Relaxed structures from a DFT study of NiAl (Pm-3m); in uniaxial strain normal to (100)

They can include metastable forms, forms that only their symmetry keeps from distorting, and reference structures, such as a clean host or a free molecule. Many lattices were held, and may come from another functional.

The crystal (NiAl), relaxed in r2SCAN with its uniaxial tensile strain held at 1.2% and no other strain:
{"group": "P4/mmm", "cell": {"a": 2.86, "c": 2.895}, "sites": [["Al", "1d", 0.5, 0.5, 0.5], ["Ni", "1a", 0, 0, 0]]}

The crystal (NiAl), relaxed in r2SCAN with its uniaxial tensile strain held at 3% and no other strain:
{"group": "P4/mmm", "cell": {"a": 2.86, "c": 2.946}, "sites": [["Al", "1d", 0.5, 0.5, 0.5], ["Ni", "1a", 0, 0, 0]]}

The crystal (NiAl), relaxed in r2SCAN with its uniaxial tensile strain held at 6% and no other strain:
{"group": "P4/mmm", "cell": {"a": 2.86, "c": 3.032}, "sites": [["Al", "1d", 0.5, 0.5, 0.5], ["Ni", "1a", 0, 0, 0]]}

The crystal (NiAl), relaxed in r2SCAN with its uniaxial tensile strain held at 9% and no other strain:
{"group": "P4/mmm", "cell": {"a": 2.86, "c": 3.118}, "sites": [["Al", "1d", 0.5, 0.5, 0.5], ["Ni", "1a", 0, 0, 0]]}

The crystal (NiAl), relaxed in r2SCAN with its uniaxial tensile strain held at 12% and no other strain:
{"group": "P4/mmm", "cell": {"a": 2.86, "c": 3.204}, "sites": [["Al", "1d", 0.5, 0.5, 0.5], ["Ni", "1a", 0, 0, 0]]}

The crystal (NiAl), relaxed in r2SCAN with its uniaxial tensile strain held at 15% and no other strain:
{"group": "P4/mmm", "cell": {"a": 2.86, "c": 3.289}, "sites": [["Al", "1d", 0.5, 0.5, 0.5], ["Ni", "1a", 0, 0, 0]]}

The crystal (NiAl), relaxed in r2SCAN with its uniaxial tensile strain held at 18% and no other strain:
{"group": "P4/mmm", "cell": {"a": 2.86, "c": 3.375}, "sites": [["Al", "1d", 0.5, 0.5, 0.5], ["Ni", "1a", 0, 0, 0]]}

The crystal (NiAl), relaxed in r2SCAN with its uniaxial tensile strain held at 21% and no other strain:
{"group": "P4/mmm", "cell": {"a": 2.86, "c": 3.461}, "sites": [["Al", "1d", 0.5, 0.5, 0.5], ["Ni", "1a", 0, 0, 0]]}

The crystal (NiAl), relaxed in r2SCAN with its uniaxial tensile strain held at 24% and no other strain:
{"group": "P4/mmm", "cell": {"a": 2.86, "c": 3.547}, "sites": [["Al", "1d", 0.5, 0.5, 0.5], ["Ni", "1a", 0, 0, 0]]}

The crystal (NiAl), relaxed in r2SCAN with its uniaxial tensile strain held at 27% and no other strain:
{"group": "P4/mmm", "cell": {"a": 2.86, "c": 3.633}, "sites": [["Al", "1d", 0.5, 0.5, 0.5], ["Ni", "1a", 0, 0, 0]]}

The crystal (NiAl), relaxed in r2SCAN with its uniaxial tensile strain held at 30% and no other strain:
{"group": "P4/mmm", "cell": {"a": 2.86, "c": 3.719}, "sites": [["Al", "1d", 0.5, 0.5, 0.5], ["Ni", "1a", 0, 0, 0]]}

The crystal (NiAl), relaxed in r2SCAN with its uniaxial tensile strain held at 33% and no other strain:
{"group": "P4/mmm", "cell": {"a": 2.86, "c": 3.804}, "sites": [["Al", "1d", 0.5, 0.5, 0.5], ["Ni", "1a", 0, 0, 0]]}

The crystal (NiAl), relaxed in r2SCAN with its uniaxial tensile strain held at 36% and no other strain:
{"group": "P4/mmm", "cell": {"a": 2.86, "c": 3.89}, "sites": [["Al", "1d", 0.5, 0.5, 0.5], ["Ni", "1a", 0, 0, 0]]}

The crystal (NiAl), relaxed in r2SCAN with its uniaxial tensile strain held at 39% and no other strain:
{"group": "P4/mmm", "cell": {"a": 2.86, "c": 3.976}, "sites": [["Al", "1d", 0.5, 0.5, 0.5], ["Ni", "1a", 0, 0, 0]]}

The crystal (NiAl), relaxed in r2SCAN with its uniaxial tensile strain held at 42% and no other strain:
{"group": "P4/mmm", "cell": {"a": 2.86, "c": 4.062}, "sites": [["Al", "1d", 0.5, 0.5, 0.5], ["Ni", "1a", 0, 0, 0]]}

The crystal (NiAl), relaxed in r2SCAN with its uniaxial tensile strain held at 45% and no other strain:
{"group": "P4/mmm", "cell": {"a": 2.86, "c": 4.148}, "sites": [["Al", "1d", 0.5, 0.5, 0.5], ["Ni", "1a", 0, 0, 0]]}

The crystal (NiAl), relaxed in r2SCAN with its uniaxial tensile strain held at 48% and no other strain:
{"group": "P4/mmm", "cell": {"a": 2.86, "c": 4.233}, "sites": [["Al", "1d", 0.5, 0.5, 0.5], ["Ni", "1a", 0, 0, 0]]}

The crystal (NiAl), relaxed in r2SCAN with its uniaxial tensile strain held at 51% and no other strain:
{"group": "P4/mmm", "cell": {"a": 2.86, "c": 4.319}, "sites": [["Al", "1d", 0.5, 0.5, 0.5], ["Ni", "1a", 0, 0, 0]]}

The crystal (NiAl), relaxed in r2SCAN with its uniaxial tensile strain held at 54% and no other strain:
{"group": "P4/mmm", "cell": {"a": 2.86, "c": 4.405}, "sites": [["Al", "1d", 0.5, 0.5, 0.5], ["Ni", "1a", 0, 0, 0]]}

The crystal (NiAl), relaxed in r2SCAN with its uniaxial tensile strain held at 57% and no other strain:
{"group": "P4/mmm", "cell": {"a": 2.86, "c": 4.491}, "sites": [["Al", "1d", 0.5, 0.5, 0.5], ["Ni", "1a", 0, 0, 0]]}

The crystal (NiAl), relaxed in r2SCAN with its uniaxial tensile strain held at 60% and no other strain:
{"group": "P4/mmm", "cell": {"a": 2.86, "c": 4.577}, "sites": [["Al", "1d", 0.5, 0.5, 0.5], ["Ni", "1a", 0, 0, 0]]}

The crystal (NiAl), relaxed in r2SCAN with its uniaxial tensile strain held at 63% and no other strain:
{"group": "P4/mmm", "cell": {"a": 2.86, "c": 4.663}, "sites": [["Al", "1d", 0.5, 0.5, 0.5], ["Ni", "1a", 0, 0, 0]]}

The crystal (NiAl), relaxed in r2SCAN with its uniaxial tensile strain held at 66% and no other strain:
{"group": "P4/mmm", "cell": {"a": 2.86, "c": 4.748}, "sites": [["Al", "1d", 0.5, 0.5, 0.5], ["Ni", "1a", 0, 0, 0]]}

The crystal (NiAl), relaxed in PBEsol with its uniaxial tensile strain held at 1.2% and no other strain:
{"group": "P4/mmm", "cell": {"a": 2.864, "c": 2.899}, "sites": [["Al", "1d", 0.5, 0.5, 0.5], ["Ni", "1a", 0, 0, 0]]}

The crystal (NiAl), relaxed in PBEsol with its uniaxial tensile strain held at 3% and no other strain:
{"group": "P4/mmm", "cell": {"a": 2.864, "c": 2.95}, "sites": [["Al", "1d", 0.5, 0.5, 0.5], ["Ni", "1a", 0, 0, 0]]}

The crystal (NiAl), relaxed in PBEsol with its uniaxial tensile strain held at 6% and no other strain:
{"group": "P4/mmm", "cell": {"a": 2.864, "c": 3.036}, "sites": [["Al", "1d", 0.5, 0.5, 0.5], ["Ni", "1a", 0, 0, 0]]}

The crystal (NiAl), relaxed in PBEsol with its uniaxial tensile strain held at 9% and no other strain:
{"group": "P4/mmm", "cell": {"a": 2.864, "c": 3.122}, "sites": [["Al", "1d", 0.5, 0.5, 0.5], ["Ni", "1a", 0, 0, 0]]}

The crystal (NiAl), relaxed in PBEsol with its uniaxial tensile strain held at 12% and no other strain:
{"group": "P4/mmm", "cell": {"a": 2.864, "c": 3.208}, "sites": [["Al", "1d", 0.5, 0.5, 0.5], ["Ni", "1a", 0, 0, 0]]}

The crystal (NiAl), relaxed in PBEsol with its uniaxial tensile strain held at 15% and no other strain:
{"group": "P4/mmm", "cell": {"a": 2.864, "c": 3.294}, "sites": [["Al", "1d", 0.5, 0.5, 0.5], ["Ni", "1a", 0, 0, 0]]}

The crystal (NiAl), relaxed in PBEsol with its uniaxial tensile strain held at 18% and no other strain:
{"group": "P4/mmm", "cell": {"a": 2.864, "c": 3.38}, "sites": [["Al", "1d", 0.5, 0.5, 0.5], ["Ni", "1a", 0, 0, 0]]}

The crystal (NiAl), relaxed in PBEsol with its uniaxial tensile strain held at 21% and no other strain:
{"group": "P4/mmm", "cell": {"a": 2.864, "c": 3.466}, "sites": [["Al", "1d", 0.5, 0.5, 0.5], ["Ni", "1a", 0, 0, 0]]}

The crystal (NiAl), relaxed in PBEsol with its uniaxial tensile strain held at 24% and no other strain:
{"group": "P4/mmm", "cell": {"a": 2.864, "c": 3.552}, "sites": [["Al", "1d", 0.5, 0.5, 0.5], ["Ni", "1a", 0, 0, 0]]}

The crystal (NiAl), relaxed in PBEsol with its uniaxial tensile strain held at 27% and no other strain:
{"group": "P4/mmm", "cell": {"a": 2.864, "c": 3.638}, "sites": [["Al", "1d", 0.5, 0.5, 0.5], ["Ni", "1a", 0, 0, 0]]}

The crystal (NiAl), relaxed in PBEsol with its uniaxial tensile strain held at 30% and no other strain:
{"group": "P4/mmm", "cell": {"a": 2.864, "c": 3.724}, "sites": [["Al", "1d", 0.5, 0.5, 0.5], ["Ni", "1a", 0, 0, 0]]}

The crystal (NiAl), relaxed in PBEsol with its uniaxial tensile strain held at 33% and no other strain:
{"group": "P4/mmm", "cell": {"a": 2.864, "c": 3.81}, "sites": [["Al", "1d", 0.5, 0.5, 0.5], ["Ni", "1a", 0, 0, 0]]}

The crystal (NiAl), relaxed in PBEsol with its uniaxial tensile strain held at 36% and no other strain:
{"group": "P4/mmm", "cell": {"a": 2.864, "c": 3.895}, "sites": [["Al", "1d", 0.5, 0.5, 0.5], ["Ni", "1a", 0, 0, 0]]}

The crystal (NiAl), relaxed in PBEsol with its uniaxial tensile strain held at 39% and no other strain:
{"group": "P4/mmm", "cell": {"a": 2.864, "c": 3.981}, "sites": [["Al", "1d", 0.5, 0.5, 0.5], ["Ni", "1a", 0, 0, 0]]}

The crystal (NiAl), relaxed in PBEsol with its uniaxial tensile strain held at 42% and no other strain:
{"group": "P4/mmm", "cell": {"a": 2.864, "c": 4.067}, "sites": [["Al", "1d", 0.5, 0.5, 0.5], ["Ni", "1a", 0, 0, 0]]}

The crystal (NiAl), relaxed in PBEsol with its uniaxial tensile strain held at 45% and no other strain:
{"group": "P4/mmm", "cell": {"a": 2.864, "c": 4.153}, "sites": [["Al", "1d", 0.5, 0.5, 0.5], ["Ni", "1a", 0, 0, 0]]}

The crystal (NiAl), relaxed in PBEsol with its uniaxial tensile strain held at 48% and no other strain:
{"group": "P4/mmm", "cell": {"a": 2.864, "c": 4.239}, "sites": [["Al", "1d", 0.5, 0.5, 0.5], ["Ni", "1a", 0, 0, 0]]}

The crystal (NiAl), relaxed in PBEsol with its uniaxial tensile strain held at 51% and no other strain:
{"group": "P4/mmm", "cell": {"a": 2.864, "c": 4.325}, "sites": [["Al", "1d", 0.5, 0.5, 0.5], ["Ni", "1a", 0, 0, 0]]}

The crystal (NiAl), relaxed in PBEsol with its uniaxial tensile strain held at 54% and no other strain:
{"group": "P4/mmm", "cell": {"a": 2.864, "c": 4.411}, "sites": [["Al", "1d", 0.5, 0.5, 0.5], ["Ni", "1a", 0, 0, 0]]}

The crystal (NiAl), relaxed in PBEsol with its uniaxial tensile strain held at 57% and no other strain:
{"group": "P4/mmm", "cell": {"a": 2.864, "c": 4.497}, "sites": [["Al", "1d", 0.5, 0.5, 0.5], ["Ni", "1a", 0, 0, 0]]}

The crystal (NiAl), relaxed in PBEsol with its uniaxial tensile strain held at 60% and no other strain:
{"group": "P4/mmm", "cell": {"a": 2.864, "c": 4.583}, "sites": [["Al", "1d", 0.5, 0.5, 0.5], ["Ni", "1a", 0, 0, 0]]}

The crystal (NiAl), relaxed in PBEsol with its uniaxial tensile strain held at 63% and no other strain:
{"group": "P4/mmm", "cell": {"a": 2.864, "c": 4.669}, "sites": [["Al", "1d", 0.5, 0.5, 0.5], ["Ni", "1a", 0, 0, 0]]}

The crystal (NiAl), relaxed in PBEsol with its uniaxial tensile strain held at 66% and no other strain:
{"group": "P4/mmm", "cell": {"a": 2.864, "c": 4.755}, "sites": [["Al", "1d", 0.5, 0.5, 0.5], ["Ni", "1a", 0, 0, 0]]}

The crystal (NiAl), relaxed in RPBE with its uniaxial tensile strain held at 1.2% and no other strain:
{"group": "P4/mmm", "cell": {"a": 2.916, "c": 2.951}, "sites": [["Al", "1d", 0.5, 0.5, 0.5], ["Ni", "1a", 0, 0, 0]]}

The crystal (NiAl), relaxed in RPBE with its uniaxial tensile strain held at 3% and no other strain:
{"group": "P4/mmm", "cell": {"a": 2.916, "c": 3.003}, "sites": [["Al", "1d", 0.5, 0.5, 0.5], ["Ni", "1a", 0, 0, 0]]}

The crystal (NiAl), relaxed in RPBE with its uniaxial tensile strain held at 6% and no other strain:
{"group": "P4/mmm", "cell": {"a": 2.916, "c": 3.091}, "sites": [["Al", "1d", 0.5, 0.5, 0.5], ["Ni", "1a", 0, 0, 0]]}

The crystal (NiAl), relaxed in RPBE with its uniaxial tensile strain held at 9% and no other strain:
{"group": "P4/mmm", "cell": {"a": 2.916, "c": 3.178}, "sites": [["Al", "1d", 0.5, 0.5, 0.5], ["Ni", "1a", 0, 0, 0]]}

The crystal (NiAl), relaxed in RPBE with its uniaxial tensile strain held at 12% and no other strain:
{"group": "P4/mmm", "cell": {"a": 2.916, "c": 3.266}, "sites": [["Al", "1d", 0.5, 0.5, 0.5], ["Ni", "1a", 0, 0, 0]]}

The crystal (NiAl), relaxed in RPBE with its uniaxial tensile strain held at 15% and no other strain:
{"group": "P4/mmm", "cell": {"a": 2.916, "c": 3.353}, "sites": [["Al", "1d", 0.5, 0.5, 0.5], ["Ni", "1a", 0, 0, 0]]}

The crystal (NiAl), relaxed in RPBE with its uniaxial tensile strain held at 18% and no other strain:
{"group": "P4/mmm", "cell": {"a": 2.916, "c": 3.441}, "sites": [["Al", "1d", 0.5, 0.5, 0.5], ["Ni", "1a", 0, 0, 0]]}

The crystal (NiAl), relaxed in RPBE with its uniaxial tensile strain held at 21% and no other strain:
{"group": "P4/mmm", "cell": {"a": 2.916, "c": 3.528}, "sites": [["Al", "1d", 0.5, 0.5, 0.5], ["Ni", "1a", 0, 0, 0]]}

The crystal (NiAl), relaxed in RPBE with its uniaxial tensile strain held at 24% and no other strain:
{"group": "P4/mmm", "cell": {"a": 2.916, "c": 3.616}, "sites": [["Al", "1d", 0.5, 0.5, 0.5], ["Ni", "1a", 0, 0, 0]]}

The crystal (NiAl), relaxed in RPBE with its uniaxial tensile strain held at 27% and no other strain:
{"group": "P4/mmm", "cell": {"a": 2.916, "c": 3.703}, "sites": [["Al", "1d", 0.5, 0.5, 0.5], ["Ni", "1a", 0, 0, 0]]}

The crystal (NiAl), relaxed in RPBE with its uniaxial tensile strain held at 30% and no other strain:
{"group": "P4/mmm", "cell": {"a": 2.916, "c": 3.791}, "sites": [["Al", "1d", 0.5, 0.5, 0.5], ["Ni", "1a", 0, 0, 0]]}

The crystal (NiAl), relaxed in RPBE with its uniaxial tensile strain held at 33% and no other strain:
{"group": "P4/mmm", "cell": {"a": 2.916, "c": 3.878}, "sites": [["Al", "1d", 0.5, 0.5, 0.5], ["Ni", "1a", 0, 0, 0]]}

The crystal (NiAl), relaxed in RPBE with its uniaxial tensile strain held at 36% and no other strain:
{"group": "P4/mmm", "cell": {"a": 2.916, "c": 3.965}, "sites": [["Al", "1d", 0.5, 0.5, 0.5], ["Ni", "1a", 0, 0, 0]]}

The crystal (NiAl), relaxed in RPBE with its uniaxial tensile strain held at 39% and no other strain:
{"group": "P4/mmm", "cell": {"a": 2.916, "c": 4.053}, "sites": [["Al", "1d", 0.5, 0.5, 0.5], ["Ni", "1a", 0, 0, 0]]}

The crystal (NiAl), relaxed in RPBE with its uniaxial tensile strain held at 42% and no other strain:
{"group": "P4/mmm", "cell": {"a": 2.916, "c": 4.14}, "sites": [["Al", "1d", 0.5, 0.5, 0.5], ["Ni", "1a", 0, 0, 0]]}

The crystal (NiAl), relaxed in RPBE with its uniaxial tensile strain held at 45% and no other strain:
{"group": "P4/mmm", "cell": {"a": 2.916, "c": 4.228}, "sites": [["Al", "1d", 0.5, 0.5, 0.5], ["Ni", "1a", 0, 0, 0]]}

The crystal (NiAl), relaxed in RPBE with its uniaxial tensile strain held at 48% and no other strain:
{"group": "P4/mmm", "cell": {"a": 2.916, "c": 4.315}, "sites": [["Al", "1d", 0.5, 0.5, 0.5], ["Ni", "1a", 0, 0, 0]]}

The crystal (NiAl), relaxed in RPBE with its uniaxial tensile strain held at 51% and no other strain:
{"group": "P4/mmm", "cell": {"a": 2.916, "c": 4.403}, "sites": [["Al", "1d", 0.5, 0.5, 0.5], ["Ni", "1a", 0, 0, 0]]}

The crystal (NiAl), relaxed in RPBE with its uniaxial tensile strain held at 54% and no other strain:
{"group": "P4/mmm", "cell": {"a": 2.916, "c": 4.49}, "sites": [["Al", "1d", 0.5, 0.5, 0.5], ["Ni", "1a", 0, 0, 0]]}

The crystal (NiAl), relaxed in RPBE with its uniaxial tensile strain held at 57% and no other strain:
{"group": "P4/mmm", "cell": {"a": 2.916, "c": 4.578}, "sites": [["Al", "1d", 0.5, 0.5, 0.5], ["Ni", "1a", 0, 0, 0]]}

The crystal (NiAl), relaxed in RPBE with its uniaxial tensile strain held at 60% and no other strain:
{"group": "P4/mmm", "cell": {"a": 2.916, "c": 4.665}, "sites": [["Al", "1d", 0.5, 0.5, 0.5], ["Ni", "1a", 0, 0, 0]]}

The crystal (NiAl), relaxed in RPBE with its uniaxial tensile strain held at 63% and no other strain:
{"group": "P4/mmm", "cell": {"a": 2.916, "c": 4.753}, "sites": [["Al", "1d", 0.5, 0.5, 0.5], ["Ni", "1a", 0, 0, 0]]}

The crystal (NiAl), relaxed in RPBE with its uniaxial tensile strain held at 66% and no other strain:
{"group": "P4/mmm", "cell": {"a": 2.916, "c": 4.84}, "sites": [["Al", "1d", 0.5, 0.5, 0.5], ["Ni", "1a", 0, 0, 0]]}
